Relaxed crystal structures

La3Ti4O12 (Amm2), relaxed in r2SCAN:
{"group": "Amm2", "cell": {"a": 7.784, "b": 7.719, "c": 7.835}, "sites": [["La", "2a", 0, 0, 0.0059], ["La", "2a", 0, 0, 0.5], ["La", "2b", 0.5, 0, 0.4944], ["Ti", "8f", 0.2587, 0.2495, 0.7511], ["O", "4c", 0.1996, 0, 0.7606], ["O", "4c", 0.2778, 0, 0.2536], ["O", "4d", 0, 0.2098, 0.2487], ["O", "4e", 0.5, 0.2122, 0.7485], ["O", "8f", 0.2411, 0.2308, 0.503]]}

LiTi2O4 (Fd-3m), relaxed in PBEsol:
{"group": "Fd-3m", "origin": 2, "cell": {"a": 8.351}, "sites": [["Li", "8a", 0.125, 0.125, 0.125], ["Ti", "16d", 0.5, 0.5, 0.5], ["O", "32e", 0.2622, 0.2622, 0.2622]]}

LiTi2O3 (Immm), relaxed in r2SCAN:
{"group": "Immm", "cell": {"a": 2.955, "b": 8.867, "c": 4.13}, "sites": [["Li", "2a", 0, 0, 0], ["Ti", "4g", 0, 0.3334, 0], ["O", "2c", 0, 0, 0.5], ["O", "4h", 0, 0.3383, 0.5]]}

Ti2WO6 (P42/mnm), relaxed in r2SCAN:
{"group": "P4_2/mnm", "cell": {"a": 4.702, "c": 8.713}, "sites": [["W", "2a", 0, 0, 0], ["Ti", "4e", 0, 0, 0.3195], ["O", "4f", 0.2893, 0.2893, 0], ["O", "8j", 0.2902, 0.2902, 0.3359]]}

Ti2ReO6 (P42/mnm), relaxed in r2SCAN:
{"group": "P4_2/mnm", "cell": {"a": 4.684, "c": 8.678}, "sites": [["Re", "2a", 0, 0, 0], ["Ti", "4e", 0, 0, 0.3217], ["O", "4f", 0.2936, 0.2936, 0], ["O", "8j", 0.2907, 0.2907, 0.3358]]}

NaTi2O4 (Cmcm), relaxed in r2SCAN:
{"group": "Cmcm", "cell": {"a": 2.952, "b": 9.732, "c": 9.972}, "sites": [["Na", "4c", 0, 0.384, 0.25], ["Ti", "8f", 0, 0.1302, 0.0706], ["O", "4b", 0, 0.5, 0], ["O", "4c", 0, 0.0679, 0.25], ["O", "8f", 0, 0.2336, 0.6043]]}

MgTi2O4 (Cmcm), relaxed in r2SCAN:
{"group": "Cmcm", "cell": {"a": 2.879, "b": 9.565, "c": 9.911}, "sites": [["Mg", "4c", 0, 0.381, 0.25], ["Ti", "8f", 0, 0.1273, 0.0698], ["O", "4b", 0, 0.5, 0], ["O", "4c", 0, 0.0353, 0.25], ["O", "8f", 0, 0.2249, 0.6169]]}
